Relaxed structures: amorphous SiO2/HfO2 with an oxide layer of 75% Pm and 25% Sr

Each slab has the added oxide between SiO2 below and HfO2 above. Learned potentials melted, quenched and relaxed it. DFT then relaxed only its middle, for up to 12 steps.

A slab (Hf24O107Pm6Si24Sr2), relaxed in r2SCAN:
163
Lattice="10.5 0 0 0 10.5 0 0 0 29" pbc="T T F"
O 4.412 6.795 5.246
O 7.144 5.593 5.347
O 6.762 8.245 5.385
O 9.366 8.758 5.394
O 7.743 0.365 5.58
O 1.712 7.989 5.576
O 9.973 4.476 5.828
O 1.966 5.513 5.782
Si 6.051 6.814 5.761
Si 2.872 6.86 5.966
Si 7.913 9.271 5.974
O 7.751 3.126 6.125
Si 8.308 4.665 6.151
Si 0.274 8.526 6.214
O 5.55 1.588 6.255
Si 7.18 1.645 6.455
Si 0.908 4.649 6.688
O 0.64 10.018 6.705
O 3.124 0.401 6.806
O 1.903 3.441 7.211
Si 4.538 0.977 7.373
O 5.881 6.712 7.373
O 10.245 7.582 7.414
O 8.402 5.485 7.548
O 3.268 7.054 7.544
O 7.734 9.245 7.623
Si 1.796 0.036 7.676
O 4.245 4.676 7.748
O 7.498 1.3 8.033
O 0.429 5.288 8.12
Si 4.544 6.226 8.131
Si 3.195 3.532 8.223
Si 9.655 6.299 8.199
O 5.365 10.351 8.224
O 4.045 2.17 8.331
O 1.057 1.199 8.571
Si 6.973 10.341 8.582
O 2.264 9.379 8.722
O 2.848 3.935 9.728
O 4.806 6.448 9.69
O 9.102 6.654 9.662
Si 0.364 1.315 10.033
O 7.428 10.188 10.091
O 9.513 2.053 10.261
Si 1.613 9.206 10.331
O 0.366 10.255 10.509
O 0.72 7.806 10.574
O 1.533 1.995 11.028
Si 9.746 7.315 10.966
Si 2.171 3.497 11.098
Si 5.247 6.877 11.173
O 5.923 8.358 11.15
O 0.978 4.57 11.294
Si 7.234 9.255 11.379
O 8.559 8.285 11.615
O 2.547 9.301 11.633
O 6.276 5.905 11.958
O 3.933 6.789 12.104
Sr 8.334 2.047 12.246
O 9.796 6.238 12.217
O 3.125 3.423 12.39
O 7.06 10.23 12.623
Si 0.483 5.145 12.714
Pm 4.522 4.939 13.376
Sr 1.591 1.61 13.532
O 1.591 5.93 13.53
O 10.318 3.918 13.567
Pm 7.863 6.725 13.639
Pm 2.65 7.931 13.581
O 9.712 0.853 13.729
O 6.739 2.134 14.205
O 6.847 4.785 14.203
Pm 6.069 10.453 14.57
O 9.789 8.819 14.719
O 4.093 6.496 14.872
O 6.668 8.123 14.919
O 3.777 1.395 14.968
O 4.117 9.236 15.03
Si 6.739 3.454 15.105
Si 9.724 10.466 15.061
O 9.595 6.312 15.203
O 5.148 3.613 15.642
O 0.691 0.296 15.715
O 2.451 3.675 15.687
Si 3.77 2.739 15.844
Pm 10.351 4.242 15.831
Si 10.282 7.672 15.808
O 1.411 7.647 15.912
O 8.301 0.135 15.959
Hf 5.101 7.614 16.061
O 7.954 3.508 16.195
Pm 2.687 10.402 16.773
O 9.603 7.929 17.265
O 3.571 2.251 17.42
O 0.691 2.738 17.538
O 6.001 6.346 17.533
O 3.816 8.441 17.458
O 6.267 9.077 17.577
O 0.877 5.487 17.674
O 3.469 5.595 17.74
O 6.221 2.011 17.775
Hf 7.448 0.294 17.879
Hf 2.343 3.925 18.046
O 8.514 5.478 17.955
Hf 2.191 7.236 17.983
O 1.414 9.098 18.103
Hf 7.739 7.434 18.246
Hf 7.7 3.582 18.284
O 8.722 1.759 18.377
O 8.526 9.525 18.868
O 3.799 0.223 19.01
Hf 4.841 1.94 19.258
Hf 10.43 2.171 19.31
Hf 4.895 5.672 19.253
Hf 4.879 9.012 19.28
Hf 10.367 8.959 19.326
Hf 10.091 5.561 19.353
O 3.838 3.76 19.451
O 3.727 7.318 19.625
O 6.255 0.305 19.745
O 9.131 3.783 19.688
O 6.325 3.985 19.666
O 1.045 7.168 19.72
O 0.656 0.361 19.783
O 1.177 3.859 19.784
O 9.037 7.234 19.761
O 6.325 7.384 19.792
O 5.135 2.075 21.446
O 10.389 2.074 21.422
O 5.134 5.574 21.445
O 10.388 5.573 21.422
O 5.134 9.074 21.446
O 10.387 9.073 21.422
O 2.417 2.067 21.631
O 7.662 2.076 21.63
O 2.416 5.569 21.628
O 7.661 5.574 21.63
O 2.417 9.07 21.631
O 7.659 9.075 21.632
Hf 1.302 0.319 21.91
Hf 6.547 0.325 21.927
Hf 1.302 3.818 21.907
Hf 6.547 3.824 21.928
Hf 1.302 7.32 21.907
Hf 6.547 7.323 21.927
Hf 3.882 2.068 23.029
Hf 9.139 2.074 23.01
Hf 3.881 5.569 23.027
Hf 9.139 5.572 23.009
Hf 3.882 9.068 23.029
Hf 9.138 9.073 23.009
O 2.734 0.318 23.45
O 5.177 0.322 23.401
O 7.991 0.326 23.445
O 10.43 0.323 23.377
O 2.734 3.819 23.445
O 5.178 3.822 23.403
O 7.993 3.825 23.446
O 10.433 3.82 23.378
O 2.734 7.318 23.445
O 5.178 7.32 23.402
O 7.992 7.323 23.444
O 10.431 7.324 23.376

A slab (Hf24O107Pm6Si24Sr2), relaxed in r2SCAN:
163
Lattice="10.5 0 0 0 10.5 0 0 0 29" pbc="T T F"
O 4.008 6.889 5.178
O 0.987 2.714 5.316
O 1.86 5.415 5.304
O 1.375 8.033 5.362
O 0.278 0.039 5.508
O 5.607 4.732 5.548
O 6.736 7.254 5.562
O 9.162 8.438 5.716
Si 2.464 6.873 5.774
O 5.872 1.86 5.899
Si 0.933 4.253 5.937
Si 5.41 6.345 5.872
O 9.908 4.815 6.043
Si 0.179 8.973 6.015
Si 1.073 1.298 6.167
O 6.916 9.828 6.161
O 2.594 0.757 6.388
Si 6.163 3.413 6.365
O 7.766 3.491 6.384
Si 7.649 8.38 6.353
Si 6.219 0.589 6.896
Si 8.824 4.387 7.183
O 2.664 7.051 7.394
O 1.383 4.031 7.467
O 5.21 6.527 7.47
O 4.829 0.07 7.592
O 0.377 8.959 7.613
O 0.527 1.597 7.697
Si 3.307 0.58 7.843
O 5.564 3.476 7.866
O 8.032 5.595 7.863
O 7.292 1.156 8.008
O 7.77 8.082 7.964
Si 3.836 6.4 8.321
Si 0.557 3.048 8.445
O 9.531 3.603 8.424
O 3.46 4.846 8.444
O 3.392 2.081 8.466
Si 4.21 3.451 8.729
O 2.446 10.055 8.806
Si 7.976 6.82 8.932
Si 0.619 9.781 8.939
O 9.674 0.027 9.092
Si 8.258 0.83 9.363
O 9.502 6.923 9.492
O 4.141 7.118 9.746
O 0.882 2.852 9.992
O 6.806 6.838 10.069
O 4.71 3.192 10.227
O 8.849 2.024 10.323
O 0.706 8.871 10.273
O 7.312 10.498 10.344
Si 10.441 7.434 10.709
Si 5.363 6.731 10.89
Si 10.23 2.421 11.1
O 1.226 6.638 11.152
Pm 3.315 9.167 11.284
O 4.987 0.008 11.457
O 5.314 5.266 11.482
Si 4.398 3.905 11.661
O 2.842 4.253 11.685
Si 6.562 0.018 11.796
O 0.527 1.244 11.929
O 9.341 7.352 11.941
O 4.86 7.749 12.032
O 9.929 3.57 12.166
O 9.55 9.789 12.321
O 7.084 9.002 12.383
Pm 1.137 5.022 12.679
Si 8.614 8.561 12.749
O 4.88 3.095 12.932
Si 0.313 0.029 12.997
O 7.006 1.041 12.965
O 1.69 9.625 13.041
O 4.279 10.027 14.249
Sr 9.009 2.523 14.263
O 8.511 8.175 14.298
O 10.295 0.445 14.465
Pm 5.299 1.664 14.508
O 2.573 4.859 14.499
O 6.008 6.057 14.578
Pm 5.925 8.38 14.582
O 0.056 4.544 14.908
Hf 2.595 9.096 14.91
O 3.828 7.538 15.299
Hf 4.35 5.492 15.368
O 1.04 7.802 15.422
Sr 8.314 5.748 15.507
Si 1.5 4.311 15.639
O 4.766 3.577 15.847
O 6.789 0.023 15.876
O 1.69 2.737 15.924
O 7.389 3.29 15.853
Pm 9.012 9.673 16.039
O 2.191 10.379 16.267
O 7.245 7.768 16.578
O 1.954 5.245 16.931
Hf 0.922 7.109 17.237
Hf 6.151 3.509 17.349
Hf 1.547 1.385 17.358
O 10.07 1.38 17.422
O 4.906 5.604 17.383
O 9.841 5.887 17.436
O 4.903 1.649 17.493
O 10.276 8.732 17.632
Hf 6.223 0.134 17.79
O 5.116 8.878 17.791
O 7.295 5.091 18.128
Hf 6.258 7.03 18.123
O 7.236 2.016 18.445
O 8.029 10.066 18.393
O 2.456 7.5 18.518
O 2.372 2.835 18.634
O 2.649 0.163 18.869
Pm 3.299 5.211 19.016
Hf 9.069 1.712 19.133
Hf 9.003 5.479 19.178
Hf 3.687 8.911 19.236
Hf 3.92 1.798 19.303
Hf 9.253 8.775 19.331
O 7.814 7.278 19.367
O 4.915 3.572 19.609
O 9.779 3.574 19.581
O 4.875 7.131 19.735
O 5.12 0.074 19.752
O 10.146 0.089 19.828
O 10.351 7.015 19.76
O 3.756 1.824 21.395
O 9.007 1.827 21.383
O 3.756 5.323 21.395
O 9.01 5.329 21.38
O 3.752 8.831 21.395
O 9.006 8.838 21.381
O 1.038 1.828 21.586
O 6.284 1.825 21.589
O 1.038 5.326 21.582
O 6.284 5.328 21.581
O 1.035 8.83 21.588
O 6.282 8.828 21.582
Hf 5.168 0.077 21.878
Hf 10.422 0.08 21.868
Hf 5.171 3.576 21.875
Hf 10.423 3.576 21.866
Hf 5.17 7.077 21.875
Hf 10.425 7.077 21.864
Hf 2.508 1.825 22.981
Hf 7.761 1.826 22.971
Hf 2.507 5.323 22.979
Hf 7.76 5.328 22.965
Hf 2.506 8.827 22.981
Hf 7.759 8.829 22.967
O 9.055 0.08 23.344
O 9.055 3.579 23.336
O 9.057 7.08 23.333
O 1.36 0.078 23.402
O 3.804 0.076 23.356
O 6.614 0.075 23.4
O 1.36 3.577 23.402
O 3.804 3.573 23.351
O 6.615 3.581 23.396
O 1.362 7.075 23.396
O 3.805 7.076 23.351
O 6.616 7.079 23.395

A slab (Hf24O107Pm6Si24Sr2), relaxed in r2SCAN:
163
Lattice="10.5 0 0 0 10.5 0 0 0 29" pbc="T T F"
O 7.545 0.778 5.081
O 10.329 0.141 5.197
O 1.851 8.677 5.309
O 4.796 1.503 5.425
O 2.401 5.958 5.527
O 2.276 0.732 5.575
O 6.737 3.185 5.593
Si 8.825 0.057 5.809
Si 6.364 1.635 5.838
O 4.416 7.71 5.81
O 8.548 8.969 5.804
Si 1.202 10.078 5.902
O 6.147 5.694 6.004
Si 2.773 7.508 5.962
O 2.776 3.269 6.085
Si 3.366 1.736 6.191
O 0.393 4.509 6.541
Si 2.027 4.667 6.494
Si 6.69 4.343 6.705
O 9.346 6.672 6.745
Si 5.548 6.995 6.766
Si 8.456 7.984 7.07
O 8.212 4.478 7.248
O 8.913 0.657 7.341
O 6.854 7.806 7.278
O 6.475 1.238 7.42
Si 9.656 5.201 7.356
O 0.888 9.844 7.492
O 2.497 7.604 7.561
O 3.584 1.217 7.707
O 5.593 3.934 7.847
O 2.55 5.073 7.982
O 4.798 6.534 8.126
Si 7.773 1.135 8.403
O 9.142 8.653 8.374
Si 3.217 6.475 8.472
Si 0.05 9.358 8.795
O 10.115 5.268 8.904
O 4.929 9.907 9.097
Si 4.222 0.888 9.157
O 8.065 2.411 9.39
Si 5.267 3.717 9.438
O 7.469 10.411 9.451
O 10.337 0.248 9.608
O 5.214 2.072 9.657
O 0.898 8.371 9.759
O 3.725 4.032 9.907
O 3.072 6.535 10.097
Si 6.246 9.583 10.104
O 6.222 4.707 10.211
O 3.084 0.572 10.323
O 6.263 7.994 10.324
Si 10.338 5.181 10.488
O 1.349 4.704 10.935
Si 2.978 5.026 10.924
Si 8.219 2.786 11.026
O 9.339 4.079 11.125
Si 10.169 0.316 11.208
O 10.056 6.631 11.176
Si 0.371 8.05 11.303
Pm 3.764 8.594 11.308
O 5.663 10.151 11.502
O 9.226 1.562 11.556
O 9.825 9.278 11.645
Pm 6.666 6.246 11.78
O 1.055 0.765 11.944
Si 2.703 0.952 11.892
O 7.102 3.124 12.099
O 1.646 8.077 12.235
O 2.999 2.458 12.305
O 3.681 5.164 12.348
Sr 0.444 3.054 12.944
O 5.073 7.693 12.917
O 3.337 10.311 12.864
O 7.832 0.422 13.458
O 8.308 7.088 13.484
Pm 4.731 3.367 13.6
O 6.118 5.249 13.795
Pm 5.766 10.065 13.769
O 9.677 9.412 14.449
Si 8.946 0.409 14.556
O 10.237 1.398 14.613
O 2.572 6.612 14.614
Hf 4.621 6.584 14.607
Si 8.676 8.142 14.64
O 5.601 1.649 14.842
O 10.436 4.826 14.795
Sr 1.9 8.916 14.791
O 2.001 2.905 14.982
Pm 8.011 5.273 15.2
O 7.261 8.727 15.225
Hf 1.89 4.872 15.306
O 4.042 4.657 15.492
O 4.541 8.459 15.505
O 9.451 7.27 15.763
O 8.21 0.69 16.023
O 2.667 0.399 16.161
O 5.992 6.416 16.184
Hf 0.995 1.644 16.288
Hf 6.424 1.774 16.626
O 7.247 3.642 16.729
Hf 6.074 8.405 16.872
O 0.239 10.339 17.048
O 1.381 5.049 17.216
O 1.466 7.88 17.165
Hf 10.486 6.523 17.29
O 5.529 10.416 17.267
O 10.158 2.664 17.59
O 8.56 5.767 17.609
O 4.851 2.48 17.652
Hf 3.698 0.77 17.753
Hf 8.887 0.151 17.898
Pm 5.013 4.847 17.886
O 2.154 2.114 18.012
O 7.924 8.899 17.96
O 7.697 1.688 18.451
Hf 8.409 3.64 18.537
O 6.08 7.312 18.593
Hf 1.105 9.09 18.68
Hf 1.377 3.725 18.833
O 10.078 7.542 18.926
Hf 7.963 7.078 19.11
O 2.877 10.009 19.11
O 3.056 4.692 19.232
O 10.082 4.647 19.307
O 6.872 4.828 19.282
O 10.097 10.224 19.391
O 1.313 3.419 20.918
O 4.814 3.419 20.916
O 8.316 3.421 20.914
O 1.306 8.67 20.911
O 4.815 8.669 20.911
O 8.325 8.671 20.911
O 1.313 0.698 21.105
O 4.814 0.694 21.107
O 8.316 0.697 21.102
O 1.312 5.945 21.107
O 4.813 5.944 21.108
O 8.314 5.947 21.103
Hf 3.061 4.83 21.401
Hf 6.564 4.831 21.398
Hf 10.062 4.828 21.398
Hf 3.061 10.083 21.394
Hf 6.567 10.082 21.392
Hf 10.064 10.078 21.396
Hf 1.313 2.163 22.5
Hf 4.815 2.166 22.497
Hf 8.316 2.164 22.496
Hf 1.311 7.417 22.495
Hf 4.814 7.416 22.494
Hf 8.316 7.416 22.494
O 3.063 1.018 22.922
O 6.565 1.017 22.92
O 10.064 1.013 22.923
O 3.064 3.459 22.873
O 6.566 3.458 22.869
O 10.06 3.456 22.872
O 3.062 6.27 22.923
O 6.564 6.269 22.921
O 10.061 6.265 22.923
O 3.06 8.71 22.862
O 6.566 8.709 22.862
O 10.065 8.708 22.874

A slab (Hf24O107Pm6Si24Sr2), relaxed in r2SCAN:
163
Lattice="10.5 0 0 0 10.5 0 0 0 29" pbc="T T F"
O 3.939 5.173 5.1
O 6.318 6.711 5.077
O 1.421 1.264 5.331
O 8.316 8.392 5.256
O 9.181 1.003 5.397
O 1.202 4.577 5.396
O 3.978 0.631 5.532
O 0.269 9.429 5.532
O 8.992 4.563 5.594
O 10.44 6.802 5.603
O 5.67 9.144 5.564
O 6.534 1.057 5.756
Si 5.37 5.598 5.769
Si 6.825 8.054 5.838
Si 0.126 0.5 5.915
O 6.305 4.277 5.925
Si 2.709 4.539 5.988
Si 9.786 8.22 5.962
Si 10.389 5.257 6.076
Si 5.329 0.082 6.206
Si 2.78 1.459 6.2
O 3.137 3.019 6.285
Si 7.97 1.132 6.479
Si 7.769 4.099 6.584
O 8.038 2.604 7.114
O 4.993 6.322 7.169
O 2.613 5.385 7.372
O 0.086 0.824 7.527
O 7.034 8.044 7.467
O 9.595 8.329 7.577
O 8.042 10.459 7.59
O 2.591 0.856 7.701
O 10.423 5.112 7.711
O 5.168 0.045 7.829
O 7.86 4.992 7.933
Si 3.793 6.082 8.213
Si 8.206 8.943 8.156
Si 1.27 0.757 8.628
Si 9.235 4.966 8.803
O 3.253 7.287 9.137
O 4.385 4.938 9.235
Si 5.119 0.128 9.425
O 1.351 2.171 9.5
O 8.087 8.714 9.728
O 6.636 0.44 9.784
O 9.102 3.657 9.776
O 1.067 10.127 9.766
O 9.546 6.161 9.864
O 4.296 1.434 9.954
O 4.656 9.233 10.184
O 9.209 0.643 10.28
O 6.875 4.902 10.51
Si 5.269 5.026 10.587
Si 3.952 7.807 10.558
Si 7.733 0.872 10.835
Si 0.026 0.021 11.013
Si 8.02 3.833 10.976
Pm 0.93 6.336 11.018
O 5.014 6.608 11.045
Si 1.388 2.557 11.079
O 7.382 2.388 11.23
Si 4.332 2.134 11.432
O 1.091 4.104 11.412
O 4.844 3.705 11.467
O 2.792 7.851 11.658
O 0.562 1.338 11.829
Pm 8.257 8.173 11.839
O 2.795 2.283 11.901
O 10.241 9.22 11.882
O 7.51 10.492 12.196
O 4.979 0.993 12.391
O 8.604 4.313 12.396
O 10.054 6.615 12.712
Si 6.263 0.366 13.307
Si 8.929 5.591 13.361
O 7.616 6.606 13.437
Sr 3.387 9.158 13.818
O 5.885 9.371 13.776
O 6.672 1.586 14.219
Sr 1.334 3.122 14.372
O 9.987 1.843 14.667
O 9.588 4.927 14.667
Pm 8.121 2.845 15.321
Pm 6.491 7.191 15.453
O 1.558 8.478 15.525
O 4.272 7.997 15.671
Pm 10.387 0.073 15.886
O 1.977 1.326 15.918
Pm 0.175 6.607 15.909
O 8.532 8.198 16.016
O 1.754 4.823 16.061
O 7.226 5.134 16.18
O 8.25 0.931 16.447
Hf 2.922 8.319 17.093
O 4.105 10.163 17.599
Hf 2.715 1.191 17.721
O 9.22 3.29 17.734
O 4.021 6.397 17.689
O 6.708 2.943 17.835
O 3.685 3.103 17.798
Hf 2.641 4.935 17.809
O 9.388 6.451 17.847
O 1.54 6.861 17.773
O 1.634 9.889 17.817
Hf 8.249 8.344 18.021
O 9.524 9.991 18.025
Hf 7.8 4.85 18.061
O 6.708 7.004 18.13
Hf 7.82 1.207 18.316
O 6.87 9.788 18.425
O 1.125 1.593 18.979
O 1.145 4.703 19.165
Hf 5.184 3.064 19.295
Hf 10.338 3.15 19.386
Hf 5.121 6.462 19.364
Hf 0.192 6.639 19.448
Hf 0.39 10.047 19.446
Hf 5.101 10.182 19.371
O 6.339 4.799 19.477
O 6.269 1.363 19.689
O 3.787 1.273 19.762
O 3.849 4.845 19.811
O 4.288 8.319 19.762
O 9.163 1.402 19.853
O 9.124 4.835 19.882
O 9.13 8.167 19.85
O 1.197 8.308 19.877
O 5.053 3.064 21.499
O 10.302 3.063 21.497
O 5.053 6.569 21.499
O 10.303 6.572 21.495
O 5.053 10.07 21.499
O 10.304 10.07 21.496
O 2.525 3.073 21.693
O 7.775 3.074 21.693
O 2.526 6.572 21.694
O 7.774 6.573 21.691
O 2.525 10.072 21.692
O 7.777 10.071 21.692
Hf 3.641 1.322 21.982
Hf 8.891 1.323 21.98
Hf 3.64 4.823 21.985
Hf 8.889 4.824 21.982
Hf 3.64 8.324 21.982
Hf 8.891 8.323 21.98
Hf 1.055 3.07 23.081
Hf 6.305 3.07 23.083
Hf 1.054 6.572 23.081
Hf 6.306 6.572 23.083
Hf 1.055 10.071 23.081
Hf 6.307 10.071 23.082
O 2.202 1.322 23.506
O 5.013 1.323 23.455
O 7.454 1.321 23.505
O 10.261 1.322 23.453
O 2.203 4.822 23.509
O 5.012 4.822 23.457
O 7.453 4.823 23.509
O 10.262 4.824 23.451
O 2.203 8.322 23.507
O 5.012 8.326 23.455
O 7.454 8.32 23.507
O 10.261 8.324 23.453

A slab (Hf24O107Pm6Si24Sr2), relaxed in r2SCAN:
163
Lattice="10.5 0 0 0 10.5 0 0 0 30" pbc="T T F"
O 1.486 5.811 5.449
O 1.448 0.438 5.743
O 2.027 2.975 5.705
O 0.643 8.482 5.806
O 9.312 0.175 6.124
O 3.98 1.221 6.12
O 10.128 4.132 6.202
Si 1.259 4.335 6.162
O 6.756 0.891 6.286
Si 2.407 1.551 6.439
Si 1.515 7.2 6.358
O 5.111 9.277 6.367
Si 0.287 9.986 6.365
O 3.102 7.544 6.572
Si 5.26 0.381 6.691
Si 8.188 0.898 7.098
Si 4.492 8.036 7.25
O 8.543 2.497 7.425
O 7.865 5.227 7.379
O 5.612 6.841 7.445
Si 9.067 4.085 7.457
O 1.867 4.511 7.665
O 0.76 6.857 7.764
O 0.387 9.993 7.988
O 2.063 1.444 8.069
Si 6.961 6.324 8.244
O 5.217 0.581 8.292
O 8.077 10.421 8.443
Si 0.943 5.465 8.585
O 10.018 4.666 8.708
O 7.754 7.709 8.677
O 4.125 8.691 8.707
Si 0.948 0.635 8.989
Si 7.72 9.153 9.401
Si 4.861 9.972 9.4
O 6.515 5.635 9.606
O 0.162 1.655 9.957
O 1.545 5.763 10.041
O 6.255 9.449 10.039
O 1.663 10.078 10.016
O 4.092 0.098 10.685
O 8.711 9.091 10.677
Si 6.158 5.677 11.211
O 1.597 3.455 11.282
Si 2.599 10.323 11.285
Si 0.725 2.114 11.435
O 5.289 4.389 11.484
Si 1.316 5.069 11.494
O 5.477 7.044 11.714
O 10.23 5.071 11.838
O 1.928 1.137 12.012
O 7.638 5.608 11.959
Si 8.737 8.826 12.266
O 9.954 2.093 12.439
O 2.761 9.233 12.427
O 2.301 5.538 12.64
Si 9.061 5.797 12.662
O 9.46 7.42 12.667
Pm 3.993 3.393 12.849
O 9.746 9.984 12.865
Pm 5.079 8.66 13.073
O 7.397 8.846 13.132
O 5.664 1.923 13.297
Si 9.564 0.971 13.559
O 9.022 5.429 14.241
O 8.133 1.252 14.308
Pm 1.587 9.478 14.4
O 2.08 3.25 14.536
Si 6.456 1.373 14.556
O 4.443 4.644 14.629
O 0.196 0.884 14.674
O 3.367 7.972 14.686
Pm 2.415 5.708 14.937
O 5.795 10.434 15.028
Pm 7.944 7.354 15.078
O 5.771 7.696 15.189
O 2.891 0.683 15.297
O 0.717 7.486 15.407
Si 2.294 2.17 15.684
O 6.197 2.18 15.979
Si 4.368 7.8 16
Sr 9.799 4.318 16.308
O 9.191 8.724 16.386
Hf 4.73 0.565 16.704
Pm 5.22 4.378 16.651
O 7.316 5.763 16.695
O 3.951 6.415 16.727
Sr 9.653 0.653 16.803
O 1.091 2.252 16.813
O 3.582 2.495 16.761
Si 0.166 8.139 16.785
O 1.42 5.15 16.944
O 4.197 9.129 16.895
O 1.088 9.495 17.054
O 0.322 7.27 18.151
O 5.846 0.238 18.374
O 8.898 4.535 18.521
O 3.35 0.646 18.558
Hf 2.24 2.476 18.58
O 3.434 4.226 18.65
Hf 1.935 5.777 18.72
Hf 7.444 5.969 18.666
O 8.517 0.293 18.776
O 8.419 7.788 18.799
Hf 2.004 9.603 18.943
O 2.819 7.703 18.971
O 5.957 4.763 19.052
O 5.93 7.528 19.054
O 0.855 1.002 19.181
Hf 7.128 9.337 19.241
O 0.974 3.813 19.319
Hf 4.729 0.731 20.233
Hf 9.856 7.6 20.214
O 0.491 9.259 20.202
Hf 9.734 0.571 20.281
Hf 4.628 4.001 20.306
Hf 9.796 4.274 20.264
O 0.606 6.024 20.337
Hf 4.391 7.787 20.279
O 5.773 2.359 20.37
O 3.216 2.38 20.611
O 9.02 2.436 20.721
O 3.638 5.912 20.73
O 8.48 5.933 20.716
O 3.243 9.543 20.689
O 5.769 9.509 20.683
O 8.508 9.369 20.827
O 4.495 0.676 22.409
O 9.742 0.686 22.397
O 4.499 4.179 22.406
O 9.743 4.183 22.4
O 4.499 7.671 22.412
O 9.746 7.68 22.401
O 1.968 0.671 22.593
O 7.214 0.686 22.601
O 1.968 4.171 22.595
O 7.216 4.188 22.605
O 1.972 7.67 22.6
O 7.217 7.683 22.604
Hf 3.084 2.423 22.886
Hf 8.33 2.436 22.885
Hf 3.086 5.919 22.89
Hf 8.332 5.935 22.89
Hf 3.085 9.422 22.891
Hf 8.329 9.435 22.884
Hf 0.495 0.674 23.981
Hf 5.746 0.681 23.994
Hf 0.496 4.171 23.984
Hf 5.745 4.181 23.996
Hf 0.497 7.672 23.985
Hf 5.747 7.678 23.998
O 1.644 2.42 24.407
O 4.452 2.431 24.363
O 6.895 2.432 24.416
O 9.702 2.431 24.357
O 1.641 5.918 24.408
O 4.449 5.923 24.371
O 6.894 5.935 24.422
O 9.7 5.929 24.363
O 1.64 9.421 24.408
O 4.448 9.428 24.37
O 6.891 9.432 24.413
O 9.699 9.435 24.355

A slab (Hf24O107Pm6Si24Sr2), relaxed in r2SCAN:
163
Lattice="10.5 0 0 0 10.5 0 0 0 29" pbc="T T F"
O 3.78 10.468 5.046
O 1.109 0.936 5.125
O 9.047 0.356 5.335
O 6.567 9.819 5.305
O 8.426 7.992 5.463
Si 2.573 0.771 5.805
Si 8.095 9.594 5.837
Si 10.237 1.318 5.959
O 10.096 2.97 5.97
O 6.473 6.124 5.962
Si 5.128 10.182 5.97
O 3.135 2.263 6.144
O 8.878 5.301 6.209
Si 7.968 6.648 6.319
O 5.051 3.951 6.489
O 5.435 1.147 6.652
Si 4.541 2.48 6.94
Si 9.962 4.317 6.932
O 4.681 8.892 6.855
Si 5.628 5.337 7.112
O 0.673 5.413 7.211
O 2.347 10.496 7.241
O 8.275 9.634 7.449
O 10.433 0.871 7.514
O 2.32 7.533 7.63
O 4.578 6.407 7.72
O 7.896 7.128 7.888
Si 3.906 7.888 7.869
Si 0.96 6.769 8.105
O 10.276 7.886 8.093
Si 1.273 0.52 8.345
O 6.603 4.826 8.311
O 9.624 3.639 8.379
Si 8.754 8.41 8.401
O 4.354 2.448 8.546
O 1.772 1.986 8.882
O 4.105 8.345 9.402
O 1.18 9.992 9.528
Si 3.063 2.646 9.558
O 1.275 6.424 9.707
O 8.793 8.952 9.907
Si 9.394 3.386 9.955
O 2.627 4.173 9.962
Si 6.678 4.737 9.977
O 7.817 3.533 10.085
O 5.22 5.837 10.243
O 7.732 5.904 10.547
Si 4.904 7.423 10.499
O 10.465 4.373 10.691
Si 1.417 5.064 10.66
O 9.651 1.974 10.762
O 6.306 8.129 10.813
O 3.392 1.925 10.962
Pm 2.08 8.715 11.053
O 5.771 3.738 11.226
Si 9.217 9.113 11.453
Si 7.227 7.004 11.59
O 3.88 7.401 11.726
O 1.908 5.443 12.146
O 0.158 8.858 12.067
O 8.619 10.471 12.135
Si 9.1 1.543 12.24
O 8.403 7.898 12.207
O 3.311 10.093 12.333
Si 3.578 1.139 12.358
Pm 4.241 5.256 12.423
Si 6.171 2.771 12.497
O 7.711 2.33 12.637
O 5.191 1.439 12.745
O 6.395 6.337 12.77
O 10.208 1.686 13.405
O 2.706 1.892 13.527
O 5.599 3.655 13.765
O 8.967 5.894 14.518
O 4.357 6.314 14.537
Sr 8.806 8.549 14.459
Sr 1.603 5.795 14.696
Hf 1.083 1.954 14.856
Pm 6.569 5.563 14.874
O 0.113 3.786 15.113
O 0.923 10.333 15.147
Pm 4.66 8.504 15.326
Pm 4.58 2.166 15.403
Si 9.277 4.636 15.444
O 7.927 3.733 15.471
O 0.11 7.717 15.471
O 2.718 3.476 15.624
O 2.53 7.952 15.593
O 6.922 7.685 15.663
Si 1.166 8.854 15.747
O 3.67 0.176 15.825
O 1.308 1.83 17.126
O 9.34 5.193 17.068
O 6.336 1.706 17.334
O 1.351 5.573 17.38
O 6.557 5.609 17.422
O 1.291 9.059 17.406
O 3.825 5.534 17.549
O 8.949 9.086 17.514
O 6.409 9.204 17.528
Hf 2.646 0.3 17.65
O 9.086 1.689 17.569
O 3.783 2.112 17.619
O 3.847 8.796 17.606
Pm 7.73 3.574 17.715
Hf 2.526 3.833 17.673
Hf 7.532 7.429 17.672
Hf 2.533 7.185 17.912
Hf 7.69 0.237 18.025
Hf 10.38 5.454 18.92
Hf 10.451 1.918 18.997
O 1.018 3.666 19.015
Hf 10.352 9 19.021
Hf 5.136 2.006 19.115
Hf 5.173 5.486 19.06
Hf 5.136 9.04 19.137
O 1.054 0.22 19.171
O 1.005 7.269 19.239
O 6.256 7.317 19.244
O 6.171 3.715 19.321
O 8.977 7.12 19.261
O 3.75 0.233 19.418
O 6.312 0.292 19.513
O 3.691 3.789 19.496
O 9.108 3.78 19.514
O 9.02 0.154 19.582
O 3.736 7.197 19.562
O 4.893 1.976 21.177
O 10.14 1.976 21.171
O 4.893 5.478 21.178
O 10.143 5.472 21.17
O 4.896 8.973 21.176
O 10.142 8.973 21.171
O 2.368 1.979 21.373
O 7.613 1.977 21.365
O 2.366 5.48 21.372
O 7.616 5.48 21.364
O 2.365 8.98 21.373
O 7.617 8.977 21.365
Hf 3.482 0.229 21.665
Hf 8.731 0.229 21.653
Hf 3.482 3.73 21.662
Hf 8.73 3.728 21.651
Hf 3.48 7.231 21.664
Hf 8.732 7.228 21.652
Hf 0.894 1.977 22.758
Hf 6.147 1.976 22.759
Hf 0.894 5.476 22.758
Hf 6.149 5.478 22.759
Hf 0.892 8.977 22.759
Hf 6.15 8.975 22.759
O 4.855 0.227 23.134
O 10.101 0.227 23.126
O 4.854 3.73 23.134
O 10.101 3.728 23.126
O 4.854 7.232 23.134
O 10.1 7.228 23.126
O 2.041 0.229 23.188
O 7.297 0.227 23.181
O 2.042 3.728 23.186
O 7.295 3.728 23.178
O 2.04 7.228 23.187
O 7.297 7.226 23.182
